Relaxed structures from a DFT study of HfCl4 adsorbed on bare Ge(100), with buckled dimers (p(2×2))

They can include metastable forms and reference structures, such as a clean host or a free molecule. Learned potentials proposed many of the starting structures, and made any amorphous part.

A slab (Cl4Ge56H16Hf), relaxed in r2SCAN+rVV10 with the first 32 atoms held:
77
Lattice="11.3135 0 0 0 11.3135 0 0 0 31" pbc="T T F"
H 3.683 0.842 5.007
H 9.322 0.855 5
H 4.815 1.974 5.007
H 10.459 1.992 5
H 0.855 3.665 5
H 6.498 3.683 5.007
H 1.992 4.802 5
H 7.63 4.815 5.007
H 3.665 6.511 5
H 9.34 6.498 5.007
H 4.802 7.649 5
H 10.472 7.63 5.007
H 0.842 9.34 5.007
H 6.511 9.322 5
H 1.974 10.472 5.007
H 7.649 10.459 5
Ge 2.828 0 5.938
Ge 8.485 0 5.938
Ge 0 2.828 5.938
Ge 5.657 2.828 5.938
Ge 2.828 5.657 5.938
Ge 8.485 5.657 5.938
Ge 0 8.485 5.938
Ge 5.657 8.485 5.938
Ge 1.414 1.414 7.353
Ge 7.071 1.414 7.353
Ge 4.243 4.243 7.353
Ge 9.899 4.243 7.353
Ge 1.414 7.071 7.353
Ge 7.071 7.071 7.353
Ge 4.243 9.899 7.353
Ge 9.899 9.899 7.353
Ge 11.308 0.013 8.759
Ge 8.523 2.787 8.756
Ge 2.79 2.868 8.759
Ge 0.004 5.657 8.765
Ge 5.65 5.663 8.759
Ge 2.874 8.441 8.761
Ge 8.439 8.528 8.762
Ge 5.67 11.295 8.759
Ge 4.248 1.444 10.075
Ge 7.112 4.242 10.083
Ge 9.88 7.11 10.095
Ge 1.454 9.896 10.081
Ge 9.906 1.387 10.25
Ge 1.397 4.263 10.252
Ge 4.258 7.038 10.259
Ge 7.04 9.905 10.27
Ge 5.683 2.83 11.449
Ge 2.859 0.02 11.472
Ge 8.483 5.685 11.488
Ge 0.02 8.513 11.468
Ge 11.271 2.859 11.685
Ge 2.81 5.661 11.722
Ge 5.651 8.451 11.729
Ge 8.473 11.309 11.716
Ge 1.431 1.37 12.987
Ge 7.115 1.583 13.047
Ge 4.248 4.093 12.989
Ge 1.41 7.218 13.048
Ge 9.721 4.203 13.064
Ge 7.197 7.054 13.076
Ge 9.807 9.711 13.069
Ge 4.062 9.805 13.064
Ge 5.029 0.58 13.821
Ge 10.593 6.334 13.839
Ge 0.632 10.54 13.862
Ge 6.303 4.969 14.067
Ge 3.258 2.241 14.366
Ge 8.08 3.214 14.731
Ge 8.886 8.01 14.692
Ge 2.362 8.879 14.691
Cl 2.007 5.106 15.731
Cl 5.447 5.661 16.332
Hf 3.834 3.792 16.527
Cl 5.615 2.2 16.715
Cl 2.937 3.374 18.607

A slab (Cl4Ge56H16Hf), relaxed in r2SCAN+rVV10 with the first 32 atoms held:
77
Lattice="11.3135 0 0 0 11.3135 0 0 0 31" pbc="T T F"
H 3.683 0.842 5.007
H 9.322 0.855 5
H 4.815 1.974 5.007
H 10.459 1.992 5
H 0.855 3.665 5
H 6.498 3.683 5.007
H 1.992 4.802 5
H 7.63 4.815 5.007
H 3.665 6.511 5
H 9.34 6.498 5.007
H 4.802 7.649 5
H 10.472 7.63 5.007
H 0.842 9.34 5.007
H 6.511 9.322 5
H 1.974 10.472 5.007
H 7.649 10.459 5
Ge 2.828 0 5.938
Ge 8.485 0 5.938
Ge 0 2.828 5.938
Ge 5.657 2.828 5.938
Ge 2.828 5.657 5.938
Ge 8.485 5.657 5.938
Ge 0 8.485 5.938
Ge 5.657 8.485 5.938
Ge 1.414 1.414 7.353
Ge 7.071 1.414 7.353
Ge 4.243 4.243 7.353
Ge 9.899 4.243 7.353
Ge 1.414 7.071 7.353
Ge 7.071 7.071 7.353
Ge 4.243 9.899 7.353
Ge 9.899 9.899 7.353
Ge 5.682 11.288 8.743
Ge 11.302 0.012 8.766
Ge 8.525 2.788 8.757
Ge 2.78 2.877 8.757
Ge 5.645 5.669 8.766
Ge 11.31 5.661 8.766
Ge 2.869 8.445 8.757
Ge 8.445 8.525 8.77
Ge 4.238 1.419 10.031
Ge 7.106 4.234 10.084
Ge 9.871 7.099 10.117
Ge 1.423 9.865 10.084
Ge 9.902 1.394 10.263
Ge 1.383 4.274 10.258
Ge 4.263 7.068 10.263
Ge 7.051 9.919 10.271
Ge 2.853 0.003 11.412
Ge 5.654 2.805 11.412
Ge 8.49 5.639 11.509
Ge 0.018 8.481 11.508
Ge 11.281 2.848 11.704
Ge 2.809 5.69 11.704
Ge 5.665 8.488 11.741
Ge 8.482 11.305 11.741
Ge 1.52 1.392 12.936
Ge 4.265 4.138 12.936
Ge 7.1 1.602 13.056
Ge 9.744 4.219 13.087
Ge 7.239 7.118 13.098
Ge 1.437 7.227 13.085
Ge 9.852 9.731 13.098
Ge 4.055 9.87 13.057
Ge 5 0.657 13.885
Ge 6.366 4.974 13.854
Ge 0.682 10.605 13.852
Ge 10.701 6.269 14.064
Ge 3.244 2.413 14.382
Ge 8.045 3.271 14.705
Ge 8.93 8.04 14.747
Ge 2.385 8.926 14.704
Cl 0.165 2.184 15.982
Cl 3.477 5.495 15.985
Hf 1.867 3.792 16.415
Cl 0.113 5.548 16.375
Cl 2.477 3.183 18.538

A slab (Cl4Ge56H16Hf), relaxed in r2SCAN+rVV10 with the first 32 atoms held:
77
Lattice="11.3135 0 0 0 11.3135 0 0 0 31" pbc="T T F"
H 3.683 0.842 5.007
H 9.322 0.855 5
H 4.815 1.974 5.007
H 10.459 1.992 5
H 0.855 3.665 5
H 6.498 3.683 5.007
H 1.992 4.802 5
H 7.63 4.815 5.007
H 3.665 6.511 5
H 9.34 6.498 5.007
H 4.802 7.649 5
H 10.472 7.63 5.007
H 0.842 9.34 5.007
H 6.511 9.322 5
H 1.974 10.472 5.007
H 7.649 10.459 5
Ge 2.828 0 5.938
Ge 8.485 0 5.938
Ge 0 2.828 5.938
Ge 5.657 2.828 5.938
Ge 2.828 5.657 5.938
Ge 8.485 5.657 5.938
Ge 0 8.485 5.938
Ge 5.657 8.485 5.938
Ge 1.414 1.414 7.353
Ge 7.071 1.414 7.353
Ge 4.243 4.243 7.353
Ge 9.899 4.243 7.353
Ge 1.414 7.071 7.353
Ge 7.071 7.071 7.353
Ge 4.243 9.899 7.353
Ge 9.899 9.899 7.353
Ge 11.285 0.015 8.753
Ge 8.525 2.786 8.765
Ge 2.784 2.881 8.755
Ge 0.01 5.651 8.763
Ge 5.656 5.652 8.766
Ge 2.872 8.44 8.757
Ge 8.453 8.528 8.761
Ge 5.668 11.302 8.759
Ge 4.224 1.447 10.065
Ge 7.087 4.201 10.107
Ge 9.88 7.088 10.095
Ge 1.408 9.874 10.052
Ge 9.912 1.397 10.272
Ge 1.395 4.27 10.265
Ge 4.267 7.042 10.253
Ge 7.07 9.926 10.256
Ge 2.79 0.013 11.392
Ge 5.665 2.784 11.498
Ge 8.481 5.658 11.481
Ge 0.023 8.474 11.483
Ge 8.482 0.006 11.747
Ge 11.311 2.838 11.719
Ge 2.858 5.639 11.726
Ge 5.685 8.469 11.683
Ge 4.118 9.934 12.877
Ge 1.597 1.48 13.035
Ge 7.092 1.55 13.119
Ge 4.229 4.064 13.059
Ge 9.748 4.215 13.072
Ge 7.225 7.101 13.07
Ge 1.457 7.182 13.075
Ge 9.876 9.737 13.065
Ge 0.669 10.695 13.831
Ge 6.351 4.961 13.858
Ge 10.614 6.352 13.881
Ge 4.963 0.63 13.986
Ge 2.437 9.022 14.435
Ge 3.253 2.407 14.71
Ge 8.053 3.275 14.705
Ge 8.921 8.055 14.695
Cl 4.249 6.528 15.979
Cl 5.085 10.675 16.295
Hf 3.876 8.643 16.927
Cl 1.859 8.83 18.03
Cl 5.332 8.395 18.732

A slab (Cl4Ge56H16Hf), relaxed in r2SCAN+rVV10 with the first 32 atoms held:
77
Lattice="11.3135 0 0 0 11.3135 0 0 0 31" pbc="T T F"
H 3.683 0.842 5.007
H 9.322 0.855 5
H 4.815 1.974 5.007
H 10.459 1.992 5
H 0.855 3.665 5
H 6.498 3.683 5.007
H 1.992 4.802 5
H 7.63 4.815 5.007
H 3.665 6.511 5
H 9.34 6.498 5.007
H 4.802 7.649 5
H 10.472 7.63 5.007
H 0.842 9.34 5.007
H 6.511 9.322 5
H 1.974 10.472 5.007
H 7.649 10.459 5
Ge 2.828 0 5.938
Ge 8.485 0 5.938
Ge 0 2.828 5.938
Ge 5.657 2.828 5.938
Ge 2.828 5.657 5.938
Ge 8.485 5.657 5.938
Ge 0 8.485 5.938
Ge 5.657 8.485 5.938
Ge 1.414 1.414 7.353
Ge 7.071 1.414 7.353
Ge 4.243 4.243 7.353
Ge 9.899 4.243 7.353
Ge 1.414 7.071 7.353
Ge 7.071 7.071 7.353
Ge 4.243 9.899 7.353
Ge 9.899 9.899 7.353
Ge 11.311 0.003 8.765
Ge 8.521 2.793 8.764
Ge 2.787 2.871 8.753
Ge 0.01 5.65 8.757
Ge 5.645 5.669 8.764
Ge 2.874 8.44 8.767
Ge 8.443 8.527 8.754
Ge 5.664 11.303 8.756
Ge 4.216 1.429 10.073
Ge 7.082 4.226 10.093
Ge 9.881 7.095 10.075
Ge 1.44 9.873 10.1
Ge 1.406 4.271 10.248
Ge 7.045 9.91 10.25
Ge 9.918 1.395 10.252
Ge 4.265 7.053 10.278
Ge 2.829 0.011 11.484
Ge 5.613 2.842 11.454
Ge 8.461 5.699 11.454
Ge 11.301 8.484 11.483
Ge 0.028 2.817 11.689
Ge 2.826 5.653 11.732
Ge 5.663 8.497 11.736
Ge 8.496 11.289 11.694
Ge 7.045 1.5 12.978
Ge 9.842 4.299 12.968
Ge 1.569 1.459 13.076
Ge 4.197 4.07 13.06
Ge 7.243 7.124 13.064
Ge 1.464 7.24 13.074
Ge 9.865 9.753 13.079
Ge 4.095 9.881 13.077
Ge 4.924 0.71 13.898
Ge 10.632 6.423 13.879
Ge 0.69 10.635 13.852
Ge 6.236 5.081 13.99
Ge 7.996 3.361 14.262
Ge 3.239 2.426 14.722
Ge 8.902 8.077 14.714
Ge 2.391 8.945 14.687
Cl 6.143 5.138 16.381
Cl 9.287 1.351 16.772
Hf 7.711 3.067 16.954
Cl 5.831 1.833 17.54
Cl 8.768 4.432 18.499
